Relaxed structures: Sb4S3

Biaxial strain was applied to Sb4S3 in the (0001) plane. Positive strain is tensile. The atoms and the rest of the lattice relaxed, so that the only stress is the imposed one.

Sb4S3 (R-3m), unstable to distortion according to a learned potential, relaxed in r2SCAN+D3(BJ) (VASP):
{"group": "R-3m", "cell": {"a": 4.016, "c": 78.863}, "sites": [["S", "6c", 0, 0, 0.0958], ["S", "6c", 0, 0, 0.316], ["S", "6c", 0, 0, 0.39], ["Sb", "6c", 0, 0, 0.0343], ["Sb", "6c", 0, 0, 0.1836], ["Sb", "6c", 0, 0, 0.2552], ["Sb", "6c", 0, 0, 0.4623]]}

Sb4S3 (R-3m), unstable to distortion according to a learned potential, relaxed in rev-vdW-DF2 (VASP):
{"group": "R-3m", "cell": {"a": 4.058, "c": 77.111}, "sites": [["S", "6c", 0, 0, 0.0974], ["S", "6c", 0, 0, 0.3166], ["S", "6c", 0, 0, 0.3905], ["Sb", "6c", 0, 0, 0.0342], ["Sb", "6c", 0, 0, 0.1835], ["Sb", "6c", 0, 0, 0.2544], ["Sb", "6c", 0, 0, 0.4616]]}

Sb4S3 (R-3m), -0.5% biaxial strain in the (0001) plane, relaxed in r2SCAN+D3(BJ) (VASP):
{"group": "R-3m", "cell": {"a": 3.996, "c": 79.539}, "sites": [["S", "6c", 0, 0, 0.0955], ["S", "6c", 0, 0, 0.316], ["S", "6c", 0, 0, 0.3898], ["Sb", "6c", 0, 0, 0.0342], ["Sb", "6c", 0, 0, 0.1837], ["Sb", "6c", 0, 0, 0.2554], ["Sb", "6c", 0, 0, 0.4623]]}

Sb4S3 (R-3m), -0.5% biaxial strain in the (0001) plane, relaxed in rev-vdW-DF2 (VASP):
{"group": "R-3m", "cell": {"a": 4.038, "c": 77.629}, "sites": [["S", "6c", 0, 0, 0.0973], ["S", "6c", 0, 0, 0.3166], ["S", "6c", 0, 0, 0.3905], ["Sb", "6c", 0, 0, 0.0342], ["Sb", "6c", 0, 0, 0.1835], ["Sb", "6c", 0, 0, 0.2544], ["Sb", "6c", 0, 0, 0.4616]]}

Sb4S3 (R-3m), -1% biaxial strain in the (0001) plane, relaxed in r2SCAN+D3(BJ) (VASP):
{"group": "R-3m", "cell": {"a": 3.976, "c": 80.211}, "sites": [["S", "6c", 0, 0, 0.0953], ["S", "6c", 0, 0, 0.3161], ["S", "6c", 0, 0, 0.3897], ["Sb", "6c", 0, 0, 0.0342], ["Sb", "6c", 0, 0, 0.1839], ["Sb", "6c", 0, 0, 0.2556], ["Sb", "6c", 0, 0, 0.4622]]}

Sb4S3 (R-3m), -1% biaxial strain in the (0001) plane, relaxed in rev-vdW-DF2 (VASP):
{"group": "R-3m", "cell": {"a": 4.017, "c": 78.181}, "sites": [["S", "6c", 0, 0, 0.0972], ["S", "6c", 0, 0, 0.3166], ["S", "6c", 0, 0, 0.3904], ["Sb", "6c", 0, 0, 0.0342], ["Sb", "6c", 0, 0, 0.1835], ["Sb", "6c", 0, 0, 0.2545], ["Sb", "6c", 0, 0, 0.4616]]}

Sb4S3 (R-3m), -1.5% biaxial strain in the (0001) plane, relaxed in r2SCAN+D3(BJ) (VASP):
{"group": "R-3m", "cell": {"a": 3.956, "c": 80.986}, "sites": [["S", "6c", 0, 0, 0.0949], ["S", "6c", 0, 0, 0.3162], ["S", "6c", 0, 0, 0.3894], ["Sb", "6c", 0, 0, 0.0341], ["Sb", "6c", 0, 0, 0.1841], ["Sb", "6c", 0, 0, 0.2559], ["Sb", "6c", 0, 0, 0.462]]}

Sb4S3 (R-3m), -1.5% biaxial strain in the (0001) plane, relaxed in rev-vdW-DF2 (VASP):
{"group": "R-3m", "cell": {"a": 3.997, "c": 78.74}, "sites": [["S", "6c", 0, 0, 0.0971], ["S", "6c", 0, 0, 0.3166], ["S", "6c", 0, 0, 0.3903], ["Sb", "6c", 0, 0, 0.0342], ["Sb", "6c", 0, 0, 0.1835], ["Sb", "6c", 0, 0, 0.2546], ["Sb", "6c", 0, 0, 0.4617]]}

Sb4S3 (R-3m), -1.5% biaxial strain in the (0001) plane, other dimensions held, relaxed in r2SCAN+D3(BJ) (VASP):
{"group": "R-3m", "cell": {"a": 3.956, "c": 78.902}, "sites": [["S", "6c", 0, 0, 0.0961], ["S", "6c", 0, 0, 0.3166], ["S", "6c", 0, 0, 0.3898], ["Sb", "6c", 0, 0, 0.034], ["Sb", "6c", 0, 0, 0.1835], ["Sb", "6c", 0, 0, 0.2552], ["Sb", "6c", 0, 0, 0.4622]]}

Sb4S3 (R-3m), -1.5% biaxial strain in the (0001) plane, other dimensions held, relaxed in rev-vdW-DF2 (VASP):
{"group": "R-3m", "cell": {"a": 3.997, "c": 77.096}, "sites": [["S", "6c", 0, 0, 0.0976], ["S", "6c", 0, 0, 0.3172], ["S", "6c", 0, 0, 0.3903], ["Sb", "6c", 0, 0, 0.0339], ["Sb", "6c", 0, 0, 0.1833], ["Sb", "6c", 0, 0, 0.2544], ["Sb", "6c", 0, 0, 0.4615]]}
